Relaxed structures from a DFT study of interstitial H in amorphous In-Ga-Zn oxide (In:Ga:Zn = 10:1:1)

They can include metastable forms and reference structures, such as a clean host or a free molecule. Learned potentials proposed many of the starting structures, and made any amorphous part.

A periodic cell (Ga6HIn60O105Zn6, charge +1), relaxed in HSE06:
178
Lattice="13.3122 0 0 0 13.3122 0 0 0 13.3122" pbc="T T T"
In 12.055 8.812 0.215
In 2.213 2.819 0.403
Zn 7.096 5.989 0.469
O 2.916 0.78 0.697
O 9.979 8.161 0.705
In 9.991 3.665 0.781
O 9.073 5.567 0.817
In 7.566 12.543 0.77
O 6.407 4.105 0.894
O 1.179 11.709 0.915
O 3.63 4.2 1.05
In 8.002 8.835 0.962
O 5.812 9.224 1.019
O 6.301 0.918 1.1
O 10.981 1.722 1.079
In 2.654 6.139 1.141
Zn 12.916 1.985 1.191
O 3.343 8.094 1.244
Zn 5.059 11 1.236
In 12.352 12.184 1.216
Ga 7.322 2.519 1.331
In 1.98 9.753 1.405
O 11.789 4.675 1.546
O 8.235 10.733 1.57
O 12.417 7.427 1.775
O 11.966 10.285 1.79
In 10.618 6.527 1.941
O 0.14 0.377 2.149
O 3.435 11.148 2.226
O 1.18 2.909 2.281
O 7.135 7.255 2.251
O 8.862 2.892 2.456
In 5.073 7.955 2.539
In 2.19 12.919 2.481
In 5.266 4.293 2.72
O 8.205 13.246 2.733
O 1.486 5.929 2.888
In 9.993 1.157 2.961
O 4.264 6.135 3.04
O 6.391 2.545 3.103
O 5.953 11.703 3.088
O 11.085 12.659 3.061
In 13.067 4.212 3.198
O 1.415 9.129 3.38
In 6.183 0.492 3.464
O 4.039 0.597 3.521
In 0.116 7.554 3.506
In 8.054 11.251 3.553
O 9.662 6.306 3.746
Ga 7.845 6.425 3.712
In 11.384 10.51 3.759
O 11.815 2.396 3.908
In 2.29 2.486 4.133
O 3.804 3.83 4.124
Ga 2.819 5.429 4.147
In 12.727 0.37 4.199
O 6.893 4.936 4.219
O 9.463 9.795 4.183
In 4.325 10.966 4.228
O 4.824 8.956 4.332
O 1.503 0.636 4.362
H 4.021 0.957 4.419
O 12.467 5.88 4.438
O 2.366 11.556 4.614
In 7.806 2.949 4.684
O 1.172 4.059 4.806
O 12.302 8.896 4.83
O 12.797 11.632 4.915
O 9.348 1.34 4.98
In 0.994 10.07 5.239
O 7.452 7.333 5.285
O 6.553 1.174 5.464
In 10.651 5.592 5.463
O 7.63 11.62 5.495
O 2.644 6.311 5.729
O 9.414 3.94 5.811
In 8.822 8.744 5.831
In 11.078 2.42 5.968
In 2.674 13.072 5.982
O 3.262 1.732 6.122
In 4.143 8.007 6.058
O 12.351 0.753 6.25
In 0.546 5.442 6.217
O 4.612 11.777 6.213
In 6.744 5.638 6.379
In 8.69 13.251 6.406
O 10.193 7.311 6.632
O 2.57 9.307 6.554
O 6.894 3.533 6.66
O 11.934 4.342 6.678
In 5.247 2.229 6.822
O 0.31 7.371 6.89
O 5.017 6.418 6.991
In 11.964 8.547 6.955
O 10.265 11.898 7.008
In 12.344 12.058 7.028
In 6.498 10.873 7.139
O 0.065 10.18 7.196
O 8.153 9.588 7.543
O 9.821 1.627 7.647
Zn 2.246 2.824 7.622
Zn 3.407 5.417 7.594
O 5.114 9.28 7.604
O 2.132 12.349 7.814
In 8.673 3.407 7.909
O 1.207 4.425 7.878
In 3.6 10.817 7.893
O 4.059 3.634 7.954
O 7.534 12.542 8.016
O 8.018 5.53 8.076
In 1.498 8.43 8.222
In 9.565 10.748 8.613
O 5.367 1.398 8.737
In 9.783 6.44 8.676
O 11.131 9.393 8.664
In 12.468 4.486 8.828
O 11.817 6.564 8.907
O 2.835 6.805 8.85
O 12.628 12.792 9.046
O 10.262 4.317 9.138
In 11.123 1.044 9.221
O 5.173 11.679 9.199
Ga 6.243 13.199 9.161
O 2.272 1.838 9.298
O 12.629 2.468 9.411
O 2.908 9.614 9.436
In 4.499 8.048 9.509
In 1.387 13.201 9.538
O 6.379 7.192 9.695
O 7.817 3.193 9.839
In 4.192 2.694 9.994
In 6.899 5.206 9.971
O 10.22 12.396 10.035
O 0.619 8.095 10.162
O 9.492 7.682 10.325
In 11.777 8.151 10.336
O 8.266 10.536 10.306
O 5.033 4.602 10.546
O 0.325 4.792 10.636
In 7.553 8.615 10.637
O 7.179 0.084 10.74
O 10.023 1.857 10.817
In 0.902 2.695 10.849
Ga 9.621 3.74 10.821
In 1.767 6.304 10.782
O 0.997 11.395 10.916
In 12.16 11.653 10.926
Ga 8.587 12.219 10.95
O 5.562 9.297 11.096
In 4.769 11.207 11.246
Zn 7.371 1.99 11.344
O 8.468 5.172 11.35
O 0.877 0.684 11.396
O 3.234 7.667 11.352
In 1.791 9.446 11.38
O 3.676 12.987 11.428
O 11.68 9.788 11.641
O 2.891 3.22 11.725
O 5.461 2.268 11.856
O 10.836 4.16 12.219
O 11.714 6.933 12.2
In 9.599 6.676 12.285
In 1.914 12.591 12.508
In 10.297 0.921 12.603
In 4.839 4.304 12.591
O 7.691 7.722 12.561
O 3.358 10.305 12.586
O 11.859 12.823 12.643
In 12.731 5.049 12.697
O 9.016 12.601 12.682
In 4.633 8.299 12.763
In 4.799 0.638 12.942
O 1.396 5.815 12.871
O 0.245 3.015 12.967
O 5.776 11.989 13.039
O 8.46 2.283 13.082
O 0.808 9.017 13.186
O 5.196 6.319 13.259

A periodic cell (Ga6HIn60O105Zn6, charge +1), relaxed in r2SCAN:
178
Lattice="13.3122 0 0 0 13.3122 0 0 0 13.3122" pbc="T T T"
In 12.072 8.81 0.206
In 2.22 2.811 0.423
Zn 7.17 5.968 0.395
O 2.93 0.758 0.645
O 10.005 8.141 0.696
In 10 3.672 0.822
O 6.427 4.069 0.899
O 9.076 5.556 0.867
In 8.024 8.847 0.945
O 5.83 9.265 0.931
Zn 4.779 10.917 0.889
O 1.19 11.716 0.926
In 7.473 12.495 0.876
O 10.94 1.747 1.118
Ga 7.328 2.477 1.15
O 3.636 4.247 1.053
O 6.248 0.973 1.185
Zn 12.917 1.964 1.205
In 2.619 6.189 1.161
O 3.367 8.134 1.15
In 12.375 12.168 1.229
In 1.906 9.734 1.45
O 11.806 4.655 1.569
O 8.317 10.727 1.592
O 12.486 7.407 1.758
O 12.049 10.247 1.821
In 10.668 6.529 1.958
O 0.134 0.383 2.17
O 7.127 7.283 2.23
O 3.436 11.063 2.192
O 1.256 2.858 2.302
O 8.649 2.805 2.482
In 5.073 8.032 2.493
In 2.227 12.92 2.528
In 5.295 4.519 2.608
O 8.119 13.233 2.823
O 1.464 5.885 2.893
In 9.929 1.093 2.952
O 4.189 6.235 3.034
O 5.964 11.661 3.098
O 11.062 12.628 3.051
In 13.135 4.141 3.228
O 6.056 2.558 3.413
O 1.472 9.059 3.416
In 0.117 7.523 3.549
In 5.99 0.401 3.578
In 8.019 11.2 3.588
O 3.87 0.542 3.652
O 9.684 6.315 3.747
Ga 7.871 6.491 3.701
In 11.357 10.496 3.769
O 11.809 2.425 3.906
H 5.29 2.721 4.004
In 2.508 2.371 4.123
O 3.936 3.862 4.098
O 6.923 4.962 4.135
In 12.705 0.382 4.225
Ga 2.795 5.364 4.167
O 9.45 9.719 4.154
In 4.31 10.917 4.17
O 4.879 8.934 4.335
O 12.495 5.826 4.448
O 1.416 0.678 4.468
O 2.347 11.543 4.547
In 7.85 2.952 4.67
O 1.323 4.023 4.808
O 12.301 8.884 4.836
O 12.77 11.623 4.931
O 9.373 1.356 4.973
In 0.984 10.082 5.235
O 7.451 7.362 5.287
In 10.669 5.623 5.475
O 6.643 1.069 5.552
O 7.697 11.442 5.582
O 2.671 6.29 5.738
O 9.423 3.968 5.809
In 2.854 13.139 5.82
In 8.77 8.833 5.892
In 11.082 2.436 5.979
In 4.126 7.969 6.022
O 3.276 1.828 6.2
In 0.578 5.407 6.218
O 4.649 11.752 6.16
O 12.292 0.752 6.284
In 6.738 5.654 6.349
In 8.648 13.254 6.38
O 2.568 9.304 6.518
O 6.893 3.541 6.591
O 10.163 7.343 6.632
O 11.949 4.35 6.701
In 5.269 2.227 6.849
O 0.324 7.366 6.839
O 5.026 6.424 7.041
In 11.955 8.534 6.98
O 10.261 11.9 6.995
In 12.357 12.054 7.041
O 0.088 10.158 7.23
In 6.476 10.838 7.218
O 9.79 1.641 7.649
Zn 2.263 2.839 7.606
Zn 3.411 5.41 7.625
O 5.073 9.25 7.595
O 8.12 9.52 7.7
O 2.162 12.424 7.7
In 3.549 10.838 7.809
In 8.677 3.433 7.896
O 1.238 4.439 7.917
O 4.107 3.659 7.999
O 8.002 5.537 8.065
O 7.622 12.506 8.061
In 1.477 8.457 8.205
In 9.54 10.818 8.638
In 9.774 6.474 8.651
O 11.121 9.445 8.68
O 5.419 1.406 8.761
In 12.466 4.513 8.844
O 2.824 6.825 8.841
O 11.83 6.617 8.862
O 12.642 12.798 9.047
O 5.229 11.673 9.082
Ga 6.303 13.205 9.141
In 11.115 1.048 9.209
O 10.252 4.364 9.168
O 2.275 1.87 9.301
O 12.613 2.482 9.412
In 4.512 8.076 9.441
O 2.92 9.664 9.423
In 1.442 13.2 9.492
O 6.381 7.2 9.713
O 7.794 3.213 9.81
In 4.189 2.691 9.993
In 6.868 5.208 9.961
O 10.218 12.441 10.094
O 0.628 8.107 10.162
O 9.514 7.672 10.341
In 11.783 8.189 10.333
O 8.283 10.563 10.377
O 4.977 4.645 10.534
In 7.582 8.63 10.608
O 0.322 4.792 10.65
O 7.173 0.083 10.757
O 10.009 1.889 10.817
Ga 9.6 3.763 10.842
In 1.782 6.312 10.763
In 0.893 2.676 10.854
O 1.026 11.388 10.887
In 12.195 11.684 10.925
Ga 8.591 12.231 11.038
O 5.574 9.335 11.058
In 4.782 11.256 11.129
Zn 7.393 1.985 11.27
O 3.26 7.704 11.342
O 3.709 13.061 11.303
O 0.874 0.654 11.374
O 8.397 5.155 11.416
In 1.832 9.46 11.371
O 11.675 9.822 11.658
O 2.905 3.2 11.752
O 5.518 2.309 11.859
O 10.807 4.236 12.235
O 11.752 6.95 12.19
In 9.634 6.647 12.283
O 7.698 7.719 12.546
In 1.971 12.569 12.489
In 10.302 0.923 12.603
In 4.808 4.304 12.572
O 3.369 10.486 12.565
In 12.747 5.056 12.713
In 4.745 8.219 12.698
O 11.859 12.838 12.663
O 8.952 12.659 12.775
In 4.803 0.67 12.903
O 1.422 5.814 12.855
O 8.493 2.326 13.01
O 0.223 3.003 12.984
O 5.773 12.04 12.987
O 0.832 9.002 13.162
O 5.275 6.278 13.279

A periodic cell (Ga6HIn60O105Zn6, charge +1), relaxed in HSE06:
178
Lattice="13.3122 0 0 0 13.3122 0 0 0 13.3122" pbc="T T T"
In 12.07 8.813 0.212
In 2.217 2.845 0.422
Zn 7.163 5.985 0.396
O 2.912 0.802 0.644
O 10.004 8.142 0.715
In 10.001 3.666 0.817
O 9.087 5.55 0.848
O 6.412 4.073 0.896
O 1.206 11.733 0.913
In 7.489 12.508 0.855
O 3.62 4.287 1.029
In 8.023 8.836 0.966
O 5.826 9.226 0.964
Zn 4.832 10.906 0.955
O 10.933 1.741 1.114
Ga 7.324 2.484 1.146
O 6.257 0.971 1.163
Zn 12.912 1.981 1.22
In 2.575 6.191 1.156
O 3.349 8.105 1.196
In 12.384 12.18 1.239
In 1.928 9.745 1.441
O 11.801 4.648 1.581
O 8.264 10.722 1.599
O 12.464 7.422 1.77
O 12.01 10.273 1.805
In 10.667 6.516 1.944
O 0.15 0.382 2.171
O 7.136 7.261 2.241
O 3.427 11.079 2.198
O 1.238 2.878 2.298
O 8.649 2.8 2.472
In 5.075 8.003 2.509
In 2.236 12.937 2.524
In 5.284 4.508 2.603
O 8.118 13.237 2.792
O 1.471 5.912 2.905
In 9.917 1.097 2.958
O 4.217 6.218 3.058
O 5.943 11.676 3.109
O 11.071 12.653 3.05
In 13.13 4.149 3.239
O 6.045 2.557 3.367
O 1.421 9.099 3.402
In 0.109 7.536 3.541
In 5.975 0.407 3.578
O 3.856 0.558 3.631
In 8.013 11.23 3.583
O 9.698 6.299 3.738
Ga 7.882 6.438 3.692
In 11.364 10.499 3.76
O 11.81 2.422 3.912
H 5.279 2.699 3.956
In 2.489 2.372 4.135
O 3.913 3.847 4.065
O 6.926 4.93 4.143
In 12.707 0.383 4.22
Ga 2.801 5.367 4.166
O 9.451 9.777 4.191
In 4.301 10.92 4.177
O 4.85 8.936 4.33
O 1.413 0.679 4.479
O 12.506 5.835 4.455
O 2.355 11.553 4.566
In 7.82 2.934 4.69
O 1.319 4.034 4.8
O 12.291 8.884 4.833
O 12.76 11.622 4.918
O 9.35 1.35 4.979
In 0.988 10.101 5.234
O 7.489 7.319 5.277
O 6.589 1.143 5.516
In 10.675 5.595 5.465
O 7.659 11.575 5.538
O 2.671 6.291 5.737
O 9.419 3.954 5.808
In 2.85 13.142 5.833
In 8.821 8.761 5.862
In 11.073 2.429 5.971
In 4.129 7.99 6.034
O 3.275 1.822 6.206
In 0.584 5.411 6.214
O 4.642 11.748 6.164
O 12.269 0.74 6.265
In 6.761 5.648 6.362
In 8.682 13.253 6.408
O 2.567 9.307 6.531
O 6.899 3.549 6.628
O 10.201 7.31 6.633
O 11.948 4.337 6.684
In 5.259 2.243 6.862
O 0.323 7.355 6.878
O 5.042 6.431 6.99
In 11.978 8.537 6.96
O 10.26 11.905 7.032
In 12.342 12.056 7.028
O 0.077 10.175 7.203
In 6.491 10.859 7.16
Zn 2.261 2.838 7.624
Zn 3.436 5.429 7.609
O 5.091 9.275 7.597
O 8.145 9.565 7.593
O 9.803 1.64 7.657
O 2.193 12.43 7.721
In 3.571 10.841 7.833
In 8.688 3.43 7.906
O 1.215 4.431 7.901
O 4.094 3.667 8.002
O 7.566 12.524 8.032
O 8.026 5.538 8.073
In 1.5 8.445 8.208
In 9.56 10.769 8.633
In 9.798 6.454 8.667
O 11.126 9.398 8.658
O 5.41 1.417 8.768
In 12.475 4.495 8.829
O 2.845 6.831 8.84
O 11.835 6.58 8.905
O 12.643 12.787 9.041
O 5.191 11.685 9.141
Ga 6.271 13.199 9.147
In 11.13 1.046 9.215
O 10.265 4.342 9.161
O 2.285 1.864 9.319
O 12.627 2.477 9.403
O 2.919 9.653 9.424
In 4.518 8.083 9.464
In 1.424 13.205 9.479
O 6.388 7.202 9.699
O 7.828 3.216 9.828
In 4.194 2.708 9.995
In 6.906 5.221 9.971
O 10.234 12.415 10.086
O 0.634 8.117 10.158
O 9.509 7.674 10.328
In 11.791 8.174 10.331
O 8.292 10.545 10.344
O 5.039 4.615 10.539
O 0.333 4.791 10.64
In 7.575 8.62 10.627
O 7.188 0.078 10.736
O 10.049 1.872 10.827
In 0.902 2.69 10.846
Ga 9.62 3.748 10.841
In 1.762 6.324 10.762
O 1.03 11.401 10.919
In 12.196 11.679 10.936
Ga 8.598 12.221 11.006
O 5.583 9.314 11.064
In 4.774 11.225 11.174
O 0.842 0.672 11.339
Zn 7.366 1.981 11.269
O 3.244 7.68 11.336
O 8.444 5.17 11.393
In 1.829 9.465 11.38
O 3.675 12.996 11.394
O 11.698 9.806 11.645
O 2.902 3.229 11.745
O 5.487 2.288 11.868
O 10.824 4.199 12.242
O 11.738 6.945 12.195
In 9.634 6.667 12.281
In 1.904 12.646 12.5
In 10.3 0.911 12.609
In 4.809 4.323 12.566
O 7.734 7.735 12.554
O 3.445 10.317 12.591
In 12.737 5.043 12.692
In 4.678 8.256 12.719
O 8.951 12.65 12.747
O 11.858 12.824 12.674
In 4.788 0.66 12.927
O 1.382 5.835 12.855
O 8.49 2.327 13.006
O 0.238 3.005 12.98
O 5.77 12.036 13.011
O 5.284 6.302 13.232
O 0.827 9.03 13.174

A periodic cell (Ga6HIn60O105Zn6, charge -1), relaxed in r2SCAN:
178
Lattice="13.3122 0 0 0 13.3122 0 0 0 13.3122" pbc="T T T"
O 5.177 6.341 0.007
In 12.116 8.764 0.207
In 2.227 2.808 0.427
Zn 7.116 5.994 0.469
O 2.904 0.759 0.628
O 10.026 8.177 0.744
In 7.536 12.598 0.789
In 10.023 3.625 0.861
O 6.459 4.119 0.896
O 9.1 5.553 0.866
O 1.184 11.748 0.879
In 8.023 8.839 0.963
O 5.81 9.238 0.985
O 6.24 0.958 1.079
O 11.003 1.679 1.147
O 3.672 4.171 1.099
In 2.703 6.144 1.177
O 3.316 8.137 1.231
Zn 5.035 11.017 1.204
In 12.328 12.091 1.169
Zn 12.953 1.917 1.265
Ga 7.322 2.495 1.367
In 1.865 9.759 1.447
O 8.127 10.749 1.534
O 11.841 4.642 1.56
O 12.518 7.328 1.736
O 12.39 10.127 1.85
In 10.677 6.507 1.956
O 7.144 7.271 2.24
O 3.406 11.085 2.181
O 0.035 0.291 2.263
O 1.262 2.816 2.322
O 10.622 12.182 2.448
O 8.872 2.805 2.49
In 5.065 7.978 2.512
In 2.172 12.933 2.522
In 5.308 4.349 2.723
O 8.042 13.291 2.799
O 1.5 5.887 2.902
In 9.964 0.919 2.966
O 4.233 6.164 3.034
O 6.351 2.544 3.118
O 5.888 11.712 3.083
In 13.191 4.196 3.243
In 5.919 0.522 3.525
In 0.135 7.56 3.526
O 1.519 9.067 3.455
In 8.022 11.27 3.525
O 3.816 0.596 3.597
In 11.331 10.515 3.639
Ga 7.886 6.484 3.711
O 9.702 6.344 3.757
O 11.937 2.633 4.037
In 2.568 2.397 4.145
O 9.408 9.727 4.081
O 3.974 3.885 4.248
O 6.942 4.971 4.178
Ga 2.823 5.377 4.205
In 4.262 10.919 4.177
H 10.996 0.165 4.338
In 12.754 0.557 4.346
O 4.869 8.944 4.334
O 1.435 0.733 4.518
O 12.524 5.887 4.469
O 2.316 11.592 4.546
In 7.821 2.965 4.637
O 1.371 4.062 4.836
O 12.27 8.929 4.795
O 12.703 11.69 4.859
O 9.266 1.436 5
In 0.932 10.141 5.208
O 7.451 7.37 5.285
O 6.525 1.102 5.52
In 10.688 5.634 5.479
O 7.668 11.497 5.524
O 9.409 4.019 5.842
O 2.662 6.344 5.757
In 8.784 8.844 5.829
In 2.848 13.152 5.851
In 11.047 2.474 5.992
In 4.115 8.006 6.037
O 3.245 1.831 6.241
In 0.568 5.429 6.231
O 4.621 11.749 6.162
In 6.749 5.657 6.355
In 8.599 13.29 6.362
O 12.368 0.878 6.487
O 2.541 9.341 6.516
O 6.891 3.549 6.612
O 10.166 7.368 6.633
O 11.949 4.399 6.735
In 5.239 2.266 6.811
O 0.285 7.393 6.858
In 11.939 8.597 6.939
O 5.034 6.445 7.023
O 10.223 11.928 6.968
In 12.312 12.114 6.996
O 0.042 10.227 7.183
In 6.468 10.86 7.177
Zn 2.243 2.866 7.622
Zn 3.422 5.433 7.606
O 5.075 9.267 7.601
O 8.121 9.551 7.623
O 9.77 1.649 7.659
O 2.168 12.428 7.718
In 3.548 10.842 7.839
In 8.652 3.43 7.909
O 1.224 4.467 7.937
O 4.098 3.69 8.006
O 7.564 12.536 8.034
O 7.999 5.542 8.083
In 1.485 8.433 8.195
In 9.533 10.809 8.603
O 5.379 1.42 8.735
In 9.772 6.469 8.654
O 11.12 9.444 8.681
O 2.83 6.82 8.837
In 12.461 4.515 8.866
O 11.814 6.599 8.899
O 12.63 12.787 9.046
O 5.208 11.673 9.12
Ga 6.256 13.224 9.146
In 11.13 1.058 9.183
O 10.245 4.347 9.175
O 2.272 1.891 9.309
O 2.904 9.629 9.404
O 12.611 2.496 9.456
In 4.519 8.057 9.469
In 1.414 13.225 9.474
O 6.403 7.198 9.695
O 7.784 3.191 9.839
In 4.196 2.723 9.998
In 6.882 5.201 9.981
O 10.2 12.422 10.024
O 0.617 8.088 10.149
In 11.773 8.173 10.337
O 8.261 10.553 10.338
O 9.508 7.668 10.355
O 4.989 4.673 10.571
In 7.576 8.617 10.65
O 0.311 4.8 10.684
O 7.157 0.092 10.754
O 10.011 1.857 10.825
In 1.781 6.295 10.794
In 0.9 2.691 10.876
Ga 9.617 3.735 10.852
O 1.018 11.391 10.858
In 12.179 11.658 10.881
Ga 8.584 12.24 10.972
O 5.578 9.305 11.076
In 4.804 11.234 11.191
O 3.253 7.675 11.326
In 1.813 9.46 11.337
O 3.706 13.031 11.314
O 0.886 0.666 11.358
Zn 7.4 1.994 11.367
O 8.429 5.14 11.404
O 11.686 9.802 11.662
O 5.486 2.309 11.829
O 2.897 3.234 11.751
O 11.744 6.925 12.206
O 10.82 4.179 12.258
In 9.63 6.622 12.306
O 3.366 10.374 12.517
In 1.96 12.573 12.463
In 10.33 0.916 12.626
In 4.85 4.315 12.617
O 7.716 7.684 12.578
O 11.893 12.826 12.598
O 9.011 12.613 12.701
In 12.754 5.032 12.772
In 4.611 8.331 12.758
In 4.788 0.66 12.891
O 1.448 5.774 12.897
O 0.23 2.968 13.013
O 5.765 12.006 13.013
O 8.471 2.254 13.107
O 0.861 8.963 13.133

A periodic cell (Ga6HIn60O105Zn6, charge -1), relaxed in HSE06:
178
Lattice="13.3122 0 0 0 13.3122 0 0 0 13.3122" pbc="T T T"
In 12.114 8.766 0.209
In 2.225 2.829 0.424
Zn 7.125 5.989 0.47
O 2.884 0.789 0.619
O 9.113 5.546 0.847
O 10.019 8.175 0.758
In 7.531 12.592 0.775
In 10.028 3.617 0.855
O 6.446 4.112 0.892
O 1.191 11.757 0.883
In 8.021 8.831 0.986
O 5.802 9.205 1.005
O 6.243 0.951 1.056
O 11.001 1.67 1.137
O 3.656 4.203 1.071
In 2.663 6.142 1.18
O 3.315 8.107 1.241
Zn 5.06 10.996 1.235
In 12.322 12.104 1.188
Zn 12.948 1.938 1.274
Ga 7.324 2.489 1.353
In 1.897 9.764 1.428
O 11.842 4.641 1.563
O 8.078 10.741 1.552
O 12.494 7.343 1.748
O 12.335 10.143 1.828
In 10.673 6.497 1.944
O 3.405 11.087 2.187
O 0.048 0.295 2.262
O 1.25 2.84 2.318
O 7.151 7.253 2.254
O 8.878 2.791 2.468
In 5.062 7.956 2.521
O 10.615 12.194 2.459
In 2.176 12.938 2.514
In 5.302 4.335 2.715
O 8.03 13.296 2.766
O 1.5 5.912 2.913
In 9.937 0.921 2.957
O 4.247 6.147 3.031
O 6.357 2.545 3.086
O 5.872 11.733 3.104
In 13.192 4.212 3.252
O 1.475 9.102 3.433
In 5.889 0.539 3.51
In 0.123 7.576 3.518
In 8.021 11.303 3.527
O 3.789 0.62 3.55
In 11.324 10.523 3.633
O 9.71 6.317 3.747
Ga 7.893 6.434 3.708
O 11.961 2.656 4.058
O 9.404 9.77 4.118
In 2.547 2.395 4.151
O 3.948 3.873 4.207
O 6.939 4.94 4.195
Ga 2.825 5.381 4.203
In 4.255 10.924 4.181
H 10.989 0.221 4.316
In 12.753 0.569 4.333
O 4.839 8.944 4.325
O 1.428 0.734 4.536
O 12.533 5.902 4.478
O 2.323 11.603 4.56
In 7.772 2.931 4.671
O 1.374 4.079 4.83
O 12.266 8.935 4.79
O 12.686 11.702 4.838
O 9.233 1.425 5.017
In 0.929 10.164 5.197
O 7.489 7.328 5.283
O 6.445 1.188 5.472
In 10.693 5.611 5.471
O 7.651 11.61 5.496
O 9.408 4.005 5.847
O 2.67 6.349 5.753
In 8.828 8.779 5.812
In 2.833 13.154 5.87
In 11.038 2.473 5.981
In 4.121 8.023 6.047
O 3.24 1.824 6.244
In 0.569 5.434 6.227
O 4.612 11.747 6.163
In 6.771 5.648 6.372
In 8.661 13.279 6.403
O 12.347 0.87 6.467
O 2.539 9.34 6.531
O 10.205 7.343 6.633
O 6.896 3.553 6.661
O 11.948 4.399 6.728
In 5.223 2.278 6.832
O 0.287 7.386 6.897
In 11.966 8.604 6.918
O 5.053 6.452 6.979
O 10.231 11.923 7.008
In 12.305 12.125 6.981
O 0.026 10.258 7.144
In 6.487 10.882 7.119
O 8.148 9.594 7.538
Zn 2.238 2.864 7.638
Zn 3.447 5.447 7.591
O 5.097 9.293 7.593
O 9.789 1.648 7.672
O 2.197 12.429 7.742
In 8.669 3.428 7.922
O 1.208 4.466 7.921
In 3.569 10.841 7.855
O 4.083 3.693 8.01
O 7.511 12.556 8.003
O 8.021 5.547 8.096
In 1.519 8.405 8.202
In 9.561 10.759 8.609
O 5.372 1.429 8.748
In 9.798 6.451 8.669
O 11.131 9.399 8.66
O 2.858 6.82 8.844
In 12.475 4.504 8.856
O 11.821 6.566 8.944
O 12.63 12.785 9.044
In 11.151 1.061 9.192
O 10.259 4.329 9.173
O 5.171 11.685 9.171
Ga 6.228 13.217 9.152
O 2.278 1.883 9.323
O 12.63 2.497 9.447
O 2.91 9.618 9.405
In 4.522 8.065 9.493
In 1.404 13.226 9.472
O 6.401 7.2 9.701
O 7.824 3.197 9.861
In 4.196 2.731 10.003
In 6.917 5.212 9.993
O 10.213 12.39 10.023
O 0.632 8.092 10.148
O 9.505 7.673 10.341
In 11.787 8.16 10.336
O 8.268 10.537 10.311
O 5.048 4.639 10.576
O 7.173 0.084 10.731
O 0.327 4.798 10.678
In 7.571 8.613 10.66
O 10.056 1.842 10.833
In 1.768 6.305 10.809
In 0.908 2.697 10.872
Ga 9.635 3.722 10.853
O 1.017 11.396 10.879
In 12.181 11.656 10.894
Ga 8.589 12.227 10.95
O 5.58 9.296 11.088
In 4.783 11.214 11.224
O 0.859 0.675 11.337
O 3.249 7.657 11.33
In 1.812 9.462 11.345
Zn 7.378 1.985 11.364
O 8.471 5.16 11.388
O 3.675 12.991 11.376
O 11.708 9.787 11.645
O 2.895 3.254 11.743
O 5.46 2.285 11.836
O 11.732 6.922 12.213
O 10.835 4.147 12.265
In 9.629 6.649 12.304
O 3.386 10.293 12.532
In 1.908 12.619 12.473
In 10.323 0.899 12.63
In 4.856 4.317 12.612
O 7.742 7.714 12.581
O 11.881 12.804 12.612
O 8.994 12.609 12.685
In 12.744 5.019 12.758
In 4.603 8.317 12.765
In 4.77 0.648 12.906
O 1.413 5.795 12.904
O 0.246 2.973 13.006
O 5.753 11.997 13.028
O 8.472 2.253 13.092
O 0.856 8.984 13.142
O 5.217 6.339 13.273
